Relaxed point defects in Si3N4 (P63/m)

Each is one defect in a periodic cell, named by the atoms that it adds and removes. Nearby atoms may have rearranged, and its site needn't be the most stable one. Unless it was free, the lattice is the bulk crystal's, which may come from another functional.

One interstitial Si atom (N48Si37, charge +3, atomic moments summing to 0.7 μB), loosely relaxed in r2SCAN:
85
Lattice="3.8028 -6.5866 5.8114 -7.6056 0 5.8114 -3.8028 -6.5866 -5.8114" pbc="T T T"
N -2.755 -8.791 -2.182
N -6.232 -6.395 -2.183
N -2.417 -4.576 -2.182
N -1.009 -10.99 -0.714
Si -3.583 -9.263 -0.73
N -5.174 -8.576 -0.728
N -9.014 -6.804 -0.713
N -1.402 -6.782 -0.726
Si -6.229 -5.443 -0.731
Si -1.597 -5.06 -0.729
N -4.835 -4.412 -0.727
N -1.384 -1.972 -0.714
Si -0.202 -10.492 0.748
N -7.61 -8.799 0.742
N -2.77 -8.767 0.72
N 0.013 -8.779 0.741
Si -6.009 -8.118 0.722
Si -8.985 -7.753 0.747
Si -1.378 -7.735 0.723
N -6.205 -6.396 0.718
N -2.433 -4.604 0.721
Si -4.023 -3.914 0.722
N -3.811 -2.189 0.739
Si -2.221 -1.521 0.746
Si -5.352 -11.601 2.139
Si 1.302 -5.425 2.133
Si -7.359 -2.744 2.138
Si -2.402 -12.027 2.187
N -3.784 -10.976 2.181
N -1.013 -11.008 2.182
Si -3.58 -9.25 2.166
N -5.187 -8.598 2.174
N -9.027 -6.794 2.183
N -1.37 -6.781 2.176
Si -6.218 -5.452 2.165
Si -9.212 -5.082 2.188
Si -1.613 -5.064 2.168
N -7.611 -4.412 2.181
N -4.851 -4.386 2.175
N -0.015 -4.377 2.183
Si 0.205 -2.654 2.188
N -1.372 -1.964 2.182
N -6.315 -11.336 3.619
Si -0.224 -10.517 3.638
N -7.6 -8.763 3.622
N -2.79 -8.756 3.621
N -0.021 -8.789 3.62
Si -5.998 -8.094 3.615
Si -8.994 -7.724 3.638
Si -1.403 -7.737 3.617
N -6.186 -6.383 3.62
N 1.591 -6.391 3.614
N -2.433 -4.627 3.623
Si -4.01 -3.933 3.617
N -3.792 -2.211 3.623
N -6.662 -2.039 3.62
Si -2.195 -1.526 3.638
Si -7.842 -10.431 3.668
Si 1.547 -8.176 3.668
Si -5.116 -1.162 3.665
Si -5.383 -11.672 5.117
N -3.815 -10.983 5.064
Si -3.598 -9.271 5.058
N -5.185 -8.574 5.072
N -1.39 -6.794 5.072
Si -6.227 -5.424 5.055
Si 1.394 -5.413 5.12
Si -1.581 -5.072 5.058
N -7.602 -4.382 5.065
N -4.83 -4.4 5.073
N 0.012 -4.404 5.061
Si -7.413 -2.68 5.117
N -6.221 -11.186 6.544
N -2.79 -8.771 6.517
Si -6.025 -8.091 6.496
Si -1.388 -7.761 6.499
N -6.199 -6.373 6.516
N 1.396 -6.385 6.541
N -2.416 -4.622 6.519
Si -3.99 -3.914 6.497
N -6.578 -2.193 6.544
N -5.085 -8.413 7.999
N -1.562 -6.789 7.996
N -4.742 -4.567 8
Si -3.853 -6.58 8.713

N in place of one Si atom (N49Si35, charge +1), loosely relaxed in r2SCAN:
84
Lattice="3.8028 -6.5866 5.8114 -7.6056 0 5.8114 -3.8028 -6.5866 -5.8114" pbc="T T T"
N -2.779 -8.783 -2.182
N -6.127 -6.34 -2.223
N -2.44 -4.628 -2.155
Si -6.23 -5.411 -0.751
N -4.841 -4.365 -0.79
Si -3.606 -9.257 -0.734
N -5.185 -8.551 -0.737
N -9.068 -6.765 -0.712
N -1.395 -6.831 -0.71
Si -1.593 -5.097 -0.708
N -1.365 -1.994 -0.718
N -0.9 -10.95 -0.545
N -0.176 -10.484 0.728
N -0.014 -8.978 0.723
N -7.616 -8.766 0.735
N -2.809 -8.777 0.723
Si -6.019 -8.095 0.716
Si -1.4 -7.816 0.724
Si -9.009 -7.74 0.727
N -6.194 -6.366 0.701
N -2.452 -4.645 0.724
Si -4.027 -3.909 0.705
N -3.804 -2.195 0.719
Si -2.205 -1.546 0.727
N -0.902 -10.938 1.993
Si -2.375 -12.001 2.12
N -7.653 -4.395 2.146
Si -5.371 -11.649 2.172
N -3.765 -10.975 2.181
Si -3.602 -9.253 2.18
N -5.182 -8.55 2.172
N -9.071 -6.768 2.167
N -1.386 -6.831 2.159
Si -6.244 -5.424 2.164
Si 1.39 -5.444 2.196
Si -1.6 -5.095 2.171
Si -9.255 -5.042 2.197
N -4.845 -4.393 2.17
N -0.004 -4.42 2.178
Si -7.391 -2.68 2.18
Si 0.21 -2.701 2.178
N -1.374 -1.992 2.178
N -6.224 -11.176 3.615
Si -0.169 -10.444 3.584
N -7.608 -8.753 3.636
N -2.775 -8.772 3.63
N 0.027 -8.74 3.611
Si -6.011 -8.09 3.622
Si -9.006 -7.735 3.622
Si -1.381 -7.737 3.637
N -6.2 -6.373 3.621
N -2.431 -4.631 3.626
Si -4.019 -3.909 3.636
N -6.585 -2.194 3.635
N -3.806 -2.176 3.648
Si -2.204 -1.506 3.617
Si -5.201 -1.145 3.639
Si -7.781 -10.458 3.674
Si 1.629 -8.08 3.653
N 1.504 -6.341 3.682
Si -5.446 -11.624 5.072
N -3.841 -10.978 5.106
Si -3.59 -9.261 5.085
N -5.182 -8.569 5.073
N -1.405 -6.789 5.086
Si -6.226 -5.458 5.096
Si 1.424 -5.413 5.147
Si -1.58 -5.064 5.081
N -7.609 -4.419 5.091
N -4.82 -4.428 5.109
N 0.03 -4.392 5.089
Si -7.389 -2.702 5.089
N -6.373 -11.073 6.54
N -2.785 -8.763 6.538
Si -6.002 -8.187 6.543
Si -1.382 -7.739 6.54
N 1.436 -6.403 6.539
N -2.408 -4.594 6.54
N -6.584 -2.203 6.541
N -6.236 -6.451 6.556
Si -4.007 -3.903 6.559
N -5.176 -8.571 8.006
N -1.413 -6.787 7.995
N -4.816 -4.406 8.035

N in place of one Si atom (N49Si35, charge -1), loosely relaxed in r2SCAN:
84
Lattice="3.8028 -6.5866 5.8114 -7.6056 0 5.8114 -3.8028 -6.5866 -5.8114" pbc="T T T"
N -2.785 -8.759 -2.186
N -2.453 -4.602 -2.154
N -6.255 -6.429 -2.138
N -0.929 -10.886 -0.679
Si -3.59 -9.266 -0.729
N -5.184 -8.584 -0.721
N -9.046 -6.788 -0.741
N -1.401 -6.82 -0.728
Si -6.212 -5.439 -0.723
Si -1.608 -5.091 -0.73
N -4.821 -4.416 -0.675
N -1.368 -1.978 -0.703
N 0.057 -8.919 0.636
N -7.615 -8.772 0.715
N -2.796 -8.77 0.715
Si -6.012 -8.108 0.732
Si -1.35 -7.853 0.693
Si -9.005 -7.733 0.713
N -6.221 -6.387 0.74
N -2.427 -4.651 0.741
Si -4.012 -3.933 0.749
N -3.795 -2.213 0.749
Si -2.208 -1.52 0.748
Si -5.388 -11.677 2.145
N -1.338 -6.855 2.139
N -9.096 -6.745 2.138
Si -9.351 -5.003 2.143
N -7.691 -4.391 2.139
Si -2.374 -11.997 2.24
N -3.819 -11.006 2.166
Si -3.569 -9.304 2.175
N -5.16 -8.555 2.175
Si -6.283 -5.422 2.177
Si 1.424 -5.426 2.224
Si -1.567 -5.121 2.164
N -4.852 -4.423 2.195
N 0.015 -4.415 2.191
Si -7.413 -2.681 2.175
Si 0.207 -2.692 2.183
N -1.381 -2.002 2.197
N -1.114 -10.97 2.317
N -6.21 -11.205 3.577
Si -0.263 -10.499 3.619
N -7.601 -8.724 3.566
N -2.79 -8.744 3.629
Si -6 -8.084 3.617
Si -1.364 -7.765 3.623
Si -9.003 -7.713 3.597
N -6.214 -6.364 3.637
N -2.422 -4.671 3.616
Si -4.016 -3.953 3.638
N -6.595 -2.203 3.632
N -3.816 -2.234 3.641
Si -2.228 -1.542 3.646
Si -5.189 -1.174 3.625
Si -7.752 -10.443 3.656
N 0.023 -8.767 3.664
Si 1.601 -8.083 3.666
N 1.508 -6.336 3.705
Si -5.389 -11.638 5.026
N -3.796 -10.98 5.071
Si -3.581 -9.265 5.074
N -5.157 -8.54 5.07
N -1.397 -6.808 5.08
Si -6.235 -5.442 5.105
Si -1.559 -5.084 5.073
N -7.617 -4.408 5.095
N -4.822 -4.435 5.101
N 0.038 -4.399 5.089
Si -7.402 -2.693 5.09
Si 1.473 -5.389 5.199
N -7.393 -10.247 5.819
N -6.344 -11.094 6.406
N -2.788 -8.771 6.537
Si -5.986 -8.123 6.53
Si -1.374 -7.763 6.532
N -2.423 -4.625 6.509
Si -4.006 -3.909 6.542
N -6.586 -2.198 6.538
N -6.202 -6.401 6.57
N 1.433 -6.392 6.588
N -5.179 -8.537 8.006
N -1.426 -6.818 7.981
N -4.796 -4.391 8.005

N in place of one Si atom (N49Si35, charge -3), loosely relaxed in r2SCAN:
84
Lattice="3.8028 -6.5866 5.8114 -7.6056 0 5.8114 -3.8028 -6.5866 -5.8114" pbc="T T T"
N -2.801 -8.674 -2.224
N -6.138 -6.391 -2.198
N -2.376 -4.635 -2.16
Si -3.945 -3.925 -2.1
N -1.003 -11.071 -0.886
Si -3.602 -9.198 -0.772
N -5.241 -8.615 -0.779
N -1.302 -6.759 -0.765
N -1.378 -1.972 -0.759
N -9.008 -6.758 -0.733
Si -6.162 -5.447 -0.732
Si -1.511 -5.047 -0.729
N -4.746 -4.454 -0.662
N -3.004 -8.367 0.594
N -7.592 -8.776 0.701
Si -5.964 -8.145 0.738
Si -8.958 -7.725 0.708
Si -1.424 -7.654 0.704
N -6.143 -6.406 0.725
N -2.361 -4.6 0.728
N -3.797 -2.194 0.728
Si -2.205 -1.493 0.688
Si -3.955 -3.918 0.756
N -0.37 -8.994 0.898
N -1.429 -9.825 1.589
Si -2.354 -12.023 2.142
N -3.721 -10.963 2.136
Si -3.351 -9.251 2.084
N -1.384 -1.978 2.143
Si -5.326 -11.59 2.161
N -5.135 -8.626 2.179
N -8.989 -6.767 2.151
N -1.417 -6.758 2.199
Si -6.149 -5.475 2.197
Si -9.134 -5.037 2.174
Si -1.537 -5.041 2.195
N -7.506 -4.418 2.219
N -4.76 -4.431 2.187
N 0.037 -4.36 2.193
Si -7.403 -2.692 2.173
Si 0.224 -2.657 2.155
N -1.005 -10.967 2.325
N -6.17 -11.187 3.598
Si -7.818 -10.548 3.625
N -7.605 -8.795 3.588
Si -5.994 -8.175 3.634
Si 1.573 -8.11 3.575
Si -8.95 -7.735 3.612
Si -1.378 -7.742 3.631
N -6.113 -6.427 3.638
N 1.37 -6.416 3.573
N -2.391 -4.579 3.634
Si -3.987 -3.907 3.639
N -3.829 -2.179 3.602
N -6.613 -2.105 3.604
Si -2.225 -1.529 3.602
Si -5.192 -1.111 3.611
N -0.004 -8.797 3.687
N -2.838 -8.664 3.681
N -3.72 -10.991 5.045
Si 1.467 -5.389 5.02
N -7.55 -4.36 5.05
Si -5.361 -11.601 5.074
Si -3.627 -9.26 5.08
N -5.306 -8.778 5.116
N -1.384 -6.768 5.085
Si -6.188 -5.49 5.13
Si -1.534 -5.032 5.083
N -4.789 -4.411 5.065
N 0.041 -4.346 5.077
Si -7.39 -2.651 5.062
N -6.026 -11.001 6.55
N -2.803 -8.735 6.538
Si -1.378 -7.725 6.528
N -6.255 -6.392 6.519
N 1.427 -6.373 6.502
N -2.382 -4.589 6.521
Si -3.986 -3.918 6.518
N -6.58 -2.136 6.511
Si -6.262 -9.224 6.562
Si -6.193 -5.477 7.912
N -4.786 -4.427 7.927
N -5.267 -8.779 7.984
N -1.375 -6.757 7.971

N in place of one Si atom (N49Si35, charge -5), loosely relaxed in r2SCAN:
84
Lattice="3.8028 -6.5866 5.8114 -7.6056 0 5.8114 -3.8028 -6.5866 -5.8114" pbc="T T T"
N -5.066 -5.311 -2.589
N -6.925 -6.7 -2.27
N -2.787 -8.712 -2.22
N -2.376 -4.549 -2.217
Si -6.018 -5.357 -1.039
N -1.126 -10.91 -0.91
Si -3.582 -9.256 -0.777
N -5.19 -8.564 -0.81
Si -1.584 -5.028 -0.78
N -9.079 -6.761 -0.705
N -1.375 -6.78 -0.732
N -1.294 -1.938 -0.72
N -4.791 -4.155 -0.637
N -6.095 -6.355 0.578
N -7.596 -8.758 0.678
N -2.888 -8.627 0.654
Si -5.985 -8.071 0.663
Si -1.403 -7.751 0.74
Si -8.98 -7.694 0.713
N -2.371 -4.57 0.712
Si -3.963 -3.84 0.734
Si -2.176 -1.473 0.699
N -3.766 -2.119 0.836
N -0.124 -8.834 1.022
N -0.765 -9.952 1.791
Si -5.407 -11.612 2.149
N -3.794 -10.973 2.093
Si -3.518 -9.27 2.133
N -5.163 -8.578 2.128
Si -6.173 -5.455 2.071
Si -9.165 -4.988 2.111
Si -2.549 -12.181 2.219
N -8.986 -6.764 2.171
N -1.461 -6.771 2.181
Si -1.558 -5.066 2.157
N -4.748 -4.491 2.151
N -7.502 -4.39 2.201
N 0.039 -4.396 2.16
Si -7.328 -2.668 2.205
Si 0.235 -2.675 2.155
N -1.356 -1.974 2.157
Si -0.267 -10.445 3.405
N -6.192 -11.16 3.602
Si -7.819 -10.511 3.649
N -7.591 -8.766 3.59
N -2.815 -8.69 3.623
Si -5.989 -8.14 3.598
Si 1.619 -8.083 3.648
Si -1.342 -7.755 3.623
Si -8.962 -7.723 3.615
N -6.156 -6.407 3.568
N 1.42 -6.376 3.592
N -2.398 -4.636 3.613
Si -4.024 -4.046 3.622
N -3.835 -2.387 3.645
N -6.49 -2.139 3.622
Si -2.308 -1.634 3.58
Si -4.922 -1.026 3.62
N 0.067 -8.678 3.823
N -3.701 -10.99 4.937
Si 1.452 -5.355 5.037
Si -7.316 -2.659 5.04
Si -5.342 -11.592 5.11
Si -3.573 -9.294 5.063
N -5.19 -8.602 5.069
N -1.442 -6.777 5.077
Si -6.234 -5.519 5.071
Si -1.572 -5.063 5.07
N -4.805 -4.52 5.078
N -7.562 -4.394 5.072
N -0.013 -4.378 5.052
N -5.997 -11.039 6.51
N -2.786 -8.75 6.524
Si -1.394 -7.724 6.524
N -6.234 -6.492 6.511
N 1.419 -6.356 6.48
N -2.414 -4.563 6.492
Si -4.009 -3.898 6.495
N -6.544 -2.191 6.532
Si -6.097 -8.374 6.584
N -1.514 -6.753 7.928
Si -6.179 -5.475 7.944
N -4.783 -4.429 7.91
N -5.131 -8.581 8.027

N in place of one Si atom (N49Si35, charge -7), loosely relaxed in r2SCAN:
84
Lattice="3.8028 -6.5866 5.8114 -7.6056 0 5.8114 -3.8028 -6.5866 -5.8114" pbc="T T T"
N -2.384 -4.651 -2.263
N -2.764 -8.749 -2.155
Si -4.029 -4.05 -2.188
N -6.284 -6.435 -2.092
Si -1.556 -5.049 -0.806
Si -3.525 -9.267 -0.687
N -5.128 -8.553 -0.702
N -8.99 -6.794 -0.724
N -1.469 -6.759 -0.749
Si -6.251 -5.405 -0.683
N -1.367 -1.932 -0.741
N -4.752 -4.547 -0.626
N -0.673 -10.732 -0.306
N -7.535 -8.72 0.657
N -2.804 -8.714 0.747
Si -8.95 -7.712 0.726
N -2.336 -4.503 0.688
Si -3.956 -3.911 0.731
Si -2.178 -1.484 0.731
Si -5.956 -8.079 0.771
Si -1.381 -7.693 0.75
N -6.185 -6.365 0.789
N -3.78 -2.175 0.776
N 0.029 -8.437 0.878
Si -9.254 -5.057 1.909
N -1.72 -6.708 2.14
Si -5.41 -11.62 2.242
N -3.835 -10.972 2.194
Si -3.499 -9.256 2.242
N -5.133 -8.536 2.221
N -8.987 -6.831 2.196
Si -6.187 -5.415 2.243
Si -1.547 -5.031 2.164
N -4.72 -4.443 2.206
N 0.049 -4.39 2.207
Si -7.381 -2.683 2.197
Si 0.28 -2.701 2.192
N -1.327 -1.961 2.199
Si -2.439 -12.002 2.275
N -7.526 -4.376 2.26
N -1.207 -11.003 2.419
Si 1.473 -5.497 2.408
N 0.555 -6.784 3.29
Si 1.465 -8.178 3.592
Si -8.927 -7.759 3.648
Si -1.047 -7.605 3.554
Si -3.925 -3.902 3.64
N -6.551 -2.158 3.642
N -3.773 -2.194 3.607
N -6.198 -11.198 3.662
Si -7.878 -10.709 3.742
N -7.578 -8.792 3.658
N -2.716 -8.683 3.662
Si -6.014 -8.137 3.693
N -6.135 -6.367 3.695
N -2.311 -4.526 3.673
Si -2.183 -1.528 3.659
Si -5.154 -1.123 3.653
N -0.017 -8.993 3.818
N -3.787 -10.932 5.094
Si -3.547 -9.227 5.064
N -5.132 -8.517 5.131
N -1.417 -6.768 5.125
Si -1.445 -5.052 5.123
N -7.551 -4.371 5.102
N 0.17 -4.396 5.141
N -4.752 -4.343 5.058
Si -7.388 -2.639 5.084
Si -6.127 -5.399 5.161
Si 1.812 -5.243 5.289
Si -5.546 -11.593 5.36
N -6.969 -11.137 6.231
Si -1.369 -7.72 6.538
N -2.373 -4.58 6.537
Si -3.963 -3.843 6.542
N -6.582 -2.133 6.53
N -2.749 -8.757 6.564
Si -6.029 -8.023 6.589
N 1.47 -6.368 6.605
N -5.923 -6.273 6.593
N -4.863 -4.139 7.889
N -5.135 -8.557 8.02
N -1.398 -6.781 8
N -5.081 -5.653 9.607

N in place of one Si atom (N49Si35, charge -2, atomic moments summing to 0.7 μB), loosely relaxed in r2SCAN:
84
Lattice="3.8028 -6.5866 5.8114 -7.6056 0 5.8114 -3.8028 -6.5866 -5.8114" pbc="T T T"
N -2.815 -8.685 -2.203
N -6.136 -6.378 -2.205
N -2.354 -4.624 -2.158
Si -3.916 -3.923 -2.121
N -1.014 -11.084 -0.88
Si -3.611 -9.216 -0.753
N -5.237 -8.596 -0.764
N -1.376 -1.966 -0.752
N -1.339 -6.774 -0.743
N -9.016 -6.749 -0.724
Si -6.16 -5.442 -0.737
Si -1.513 -5.053 -0.718
N -4.746 -4.443 -0.698
N -7.617 -8.773 0.708
N -2.981 -8.459 0.665
Si -6.014 -8.123 0.719
Si -8.983 -7.719 0.716
Si -1.431 -7.671 0.725
N -6.147 -6.392 0.721
N -2.371 -4.603 0.728
Si -3.958 -3.912 0.741
N -3.792 -2.19 0.721
Si -2.201 -1.49 0.696
N -0.287 -8.992 0.939
N -1.21 -9.988 1.339
Si -2.374 -12.01 2.147
N -3.734 -10.934 2.133
Si -3.581 -9.2 2.13
Si -5.343 -11.602 2.161
N -5.218 -8.595 2.188
N -9.005 -6.762 2.161
N -1.413 -6.762 2.198
Si -6.148 -5.465 2.198
Si -9.123 -5.029 2.173
Si -1.545 -5.038 2.194
N -7.5 -4.412 2.219
N -4.763 -4.423 2.178
N 0.031 -4.368 2.194
Si -7.373 -2.693 2.179
Si 0.218 -2.664 2.164
N -1.384 -1.976 2.15
N -0.927 -11.004 2.259
N -6.174 -11.174 3.599
Si -7.827 -10.552 3.628
N -7.628 -8.795 3.633
N -2.808 -8.697 3.623
Si 1.586 -8.107 3.585
Si -8.977 -7.733 3.622
Si -1.366 -7.723 3.637
N -6.13 -6.416 3.641
N 1.355 -6.418 3.579
N -2.399 -4.582 3.633
Si -3.993 -3.903 3.637
N -3.824 -2.173 3.61
N -6.596 -2.116 3.616
Si -2.221 -1.523 3.602
Si -5.189 -1.108 3.623
N -0.003 -8.795 3.661
Si -6.037 -8.149 3.665
N -3.714 -10.989 5.028
Si 1.448 -5.401 5.019
Si -5.357 -11.594 5.071
Si -3.591 -9.269 5.063
N -5.258 -8.749 5.094
N -1.397 -6.77 5.087
Si -6.193 -5.49 5.137
Si -1.551 -5.032 5.082
N -7.553 -4.368 5.063
N -4.796 -4.412 5.065
N 0.027 -4.356 5.085
Si -7.39 -2.658 5.069
N -5.998 -10.964 6.546
N -2.784 -8.746 6.527
Si -1.369 -7.726 6.532
N -6.266 -6.417 6.521
N 1.412 -6.366 6.513
N -2.391 -4.584 6.523
Si -4 -3.918 6.52
N -6.59 -2.14 6.522
Si -6.153 -9.173 6.563
Si -6.203 -5.485 7.914
N -4.796 -4.431 7.932
N -5.225 -8.747 7.997
N -1.376 -6.757 7.975

N in place of one Si atom (N49Si35, charge -4, atomic moments summing to 0.7 μB), loosely relaxed in r2SCAN:
84
Lattice="3.8028 -6.5866 5.8114 -7.6056 0 5.8114 -3.8028 -6.5866 -5.8114" pbc="T T T"
N -5.118 -5.165 -2.688
N -2.788 -8.722 -2.213
N -6.869 -6.683 -2.244
N -2.365 -4.559 -2.219
Si -6.022 -5.352 -1.067
N -1.137 -10.922 -0.861
Si -3.582 -9.273 -0.773
N -5.184 -8.568 -0.799
Si -1.582 -5.028 -0.77
N -9.07 -6.783 -0.713
N -1.388 -6.777 -0.733
N -1.316 -1.944 -0.725
N -4.742 -4.227 -0.644
N -6.107 -6.354 0.575
N -7.601 -8.762 0.686
N -2.864 -8.674 0.672
Si -6.001 -8.063 0.659
Si -8.984 -7.7 0.716
Si -1.418 -7.738 0.724
N -2.362 -4.574 0.723
Si -3.957 -3.866 0.746
Si -2.184 -1.486 0.705
N -3.77 -2.142 0.817
N -0.043 -8.775 0.951
N -0.543 -9.776 1.751
N -3.835 -10.974 2.085
Si -3.578 -9.268 2.135
N -5.181 -8.564 2.13
Si -6.18 -5.456 2.064
Si -9.16 -5.011 2.102
Si -2.614 -12.195 2.212
Si -5.438 -11.628 2.156
N -8.98 -6.779 2.18
N -1.447 -6.781 2.175
Si -1.554 -5.067 2.164
N -4.754 -4.494 2.157
N -7.511 -4.392 2.198
N 0.038 -4.395 2.168
Si -7.326 -2.678 2.201
Si 0.233 -2.674 2.158
N -1.357 -1.974 2.16
Si -0.21 -10.467 3.439
N -6.206 -11.176 3.616
N -7.593 -8.772 3.631
N -2.794 -8.734 3.598
Si -6.001 -8.128 3.602
Si 1.612 -8.089 3.643
Si -8.965 -7.731 3.619
Si -1.366 -7.744 3.627
N -6.167 -6.4 3.57
N 1.398 -6.385 3.597
N -2.406 -4.649 3.615
Si -4.027 -4.043 3.624
N -3.829 -2.382 3.633
N -6.496 -2.147 3.623
Si -2.299 -1.64 3.588
Si -4.952 -1.057 3.626
Si -7.826 -10.517 3.687
N 0.034 -8.702 3.782
N -3.709 -10.995 4.937
Si 1.43 -5.369 5.045
Si -7.328 -2.657 5.044
Si -5.347 -11.618 5.114
Si -3.562 -9.307 5.056
N -5.158 -8.57 5.061
N -1.452 -6.788 5.079
Si -6.231 -5.491 5.058
Si -1.588 -5.071 5.077
N -4.811 -4.501 5.083
N -7.569 -4.389 5.073
N -0.028 -4.39 5.055
N -6.029 -11.106 6.51
N -2.778 -8.766 6.52
Si -1.389 -7.738 6.527
N -6.208 -6.449 6.513
N 1.378 -6.373 6.483
N -2.438 -4.586 6.499
Si -4.018 -3.896 6.51
N -6.554 -2.188 6.532
Si -6.002 -8.236 6.561
N -1.494 -6.769 7.936
N -4.788 -4.416 7.94
N -5.123 -8.558 8.02
Si -6.179 -5.452 7.965

N in place of one Si atom (N49Si35, charge -6, atomic moments summing to 0.7 μB), loosely relaxed in r2SCAN:
84
Lattice="3.8028 -6.5866 5.8114 -7.6056 0 5.8114 -3.8028 -6.5866 -5.8114" pbc="T T T"
N -2.752 -8.747 -2.15
N -2.36 -4.647 -2.23
Si -4.023 -4.06 -2.182
N -6.296 -6.418 -2.093
Si -1.541 -5.048 -0.771
Si -3.534 -9.248 -0.686
N -5.126 -8.535 -0.701
N -1.437 -6.761 -0.731
N -9.014 -6.749 -0.689
Si -6.267 -5.402 -0.675
N -1.363 -1.934 -0.734
N -4.766 -4.54 -0.628
N -0.675 -10.789 -0.348
N -7.536 -8.707 0.652
N -2.781 -8.729 0.745
Si -8.951 -7.707 0.739
N -2.339 -4.511 0.701
Si -3.958 -3.908 0.728
Si -2.18 -1.485 0.734
Si -5.953 -8.071 0.771
Si -1.353 -7.713 0.759
N -6.182 -6.36 0.795
N -3.78 -2.174 0.78
N 0.044 -8.51 0.862
Si -9.144 -5.058 2.021
N -1.68 -6.722 2.145
Si -5.393 -11.602 2.226
N -3.815 -10.962 2.194
Si -3.495 -9.249 2.245
N -5.127 -8.53 2.22
N -8.952 -6.819 2.209
Si -1.546 -5.037 2.171
N -4.713 -4.434 2.206
N 0.047 -4.385 2.213
Si -7.363 -2.668 2.21
Si 0.275 -2.694 2.199
N -1.328 -1.947 2.205
Si -2.422 -11.996 2.265
Si -6.152 -5.422 2.251
N -7.491 -4.374 2.283
N -1.16 -11.028 2.394
Si 1.468 -5.489 2.394
N 0.58 -6.775 3.334
N -6.197 -11.155 3.632
N -7.581 -8.798 3.649
Si 1.471 -8.194 3.602
Si -1.045 -7.611 3.575
Si -3.927 -3.884 3.636
N -3.78 -2.17 3.625
Si -7.879 -10.67 3.652
N -2.713 -8.691 3.672
Si -6.007 -8.142 3.695
Si -8.921 -7.753 3.662
N -6.127 -6.375 3.701
N -2.319 -4.524 3.667
N -6.545 -2.139 3.657
Si -2.186 -1.51 3.661
Si -5.158 -1.089 3.672
N -0.014 -8.998 3.814
N -4.752 -4.342 5.048
N -3.819 -10.934 5.128
Si -3.548 -9.227 5.076
N -5.143 -8.536 5.141
N -1.421 -6.764 5.132
Si -1.465 -5.049 5.115
N -7.541 -4.365 5.115
N 0.149 -4.382 5.129
Si -7.381 -2.632 5.097
Si -6.123 -5.398 5.162
Si 1.702 -5.293 5.237
Si -5.594 -11.564 5.332
N -7.208 -11.411 6.021
Si -1.365 -7.713 6.549
N -2.369 -4.564 6.53
Si -3.958 -3.831 6.513
N -6.578 -2.122 6.544
N -2.746 -8.752 6.572
Si -6.025 -8.028 6.596
N 1.444 -6.369 6.591
N -5.942 -6.283 6.595
N -4.872 -4.132 7.848
N -5.132 -8.572 8.026
N -1.403 -6.764 8.008
N -5.079 -5.605 9.594

Si in place of one N atom (N47Si37, charge +5), loosely relaxed in r2SCAN:
84
Lattice="3.8028 -6.5866 5.8114 -7.6056 0 5.8114 -3.8028 -6.5866 -5.8114" pbc="T T T"
N -2.785 -8.761 -2.176
Si -1.452 -7.695 -2.201
N -6.204 -6.396 -2.151
N -2.406 -4.566 -2.216
Si -3.648 -9.227 -0.763
N -1.465 -6.73 -0.77
Si -1.527 -4.968 -0.809
N -5.181 -8.521 -0.703
N -8.956 -6.825 -0.741
Si -6.203 -5.432 -0.704
N -4.809 -4.381 -0.744
N -1.359 -1.995 -0.744
N -1.001 -10.852 -0.642
Si -0.535 -9.103 0.002
N -2.734 -8.629 0.685
Si -6.018 -8.088 0.749
Si -8.95 -7.748 0.717
Si -2.207 -6.926 0.744
N -6.155 -6.372 0.743
N -2.487 -4.906 0.728
Si -4.041 -3.916 0.729
N -3.726 -2.195 0.703
Si -2.128 -1.55 0.72
Si -0.378 -11.7 0.808
N -7.584 -8.789 0.822
Si -5.393 -11.677 2.165
N -3.805 -10.958 2.151
N -1.023 -11.036 2.215
Si -3.588 -9.257 2.22
N -5.169 -8.544 2.206
N -8.965 -6.802 2.183
N -1.487 -6.715 2.243
Si -6.213 -5.419 2.182
Si 1.393 -5.412 2.18
Si -9.153 -5.08 2.184
N -7.598 -4.378 2.156
N -4.809 -4.404 2.192
N 0.028 -4.362 2.19
Si -7.354 -2.669 2.173
Si 0.237 -2.652 2.16
N -1.359 -1.986 2.19
Si -2.474 -11.998 2.286
Si -1.546 -4.984 2.289
N 0.016 -8.747 3.524
N -6.22 -11.245 3.638
Si -7.764 -10.558 3.59
Si -0.184 -10.455 3.62
N -2.758 -8.77 3.64
Si 1.61 -8.098 3.626
Si -1.37 -7.735 3.63
N -6.219 -6.366 3.646
N -3.787 -2.205 3.64
N -6.566 -2.145 3.611
Si -2.219 -1.531 3.643
Si -5.143 -1.163 3.615
Si -5.955 -8.053 3.671
N 1.466 -6.346 3.651
N -2.412 -4.551 3.683
Si -4.016 -3.899 3.65
N -7.649 -8.79 3.934
Si 1.303 -5.382 5.041
Si -5.346 -11.716 5.065
N -3.798 -10.983 5.1
Si -3.545 -9.28 5.101
N -5.152 -8.567 5.103
N -1.31 -6.781 5.087
Si -6.209 -5.406 5.089
Si -1.614 -5.069 5.117
N -4.816 -4.401 5.101
N -7.57 -4.347 5.1
N -0.013 -4.349 5.135
Si -7.345 -2.633 5.065
N -6.309 -11.438 6.526
N -2.742 -8.752 6.535
Si -1.336 -7.748 6.532
N -6.211 -6.372 6.547
N 1.796 -6.277 6.529
Si -3.999 -3.91 6.537
N -6.58 -2.126 6.533
Si -5.868 -8.032 6.554
N -2.435 -4.633 6.558
N -5.163 -8.562 7.991
N -1.296 -6.79 7.974
N -4.82 -4.385 8
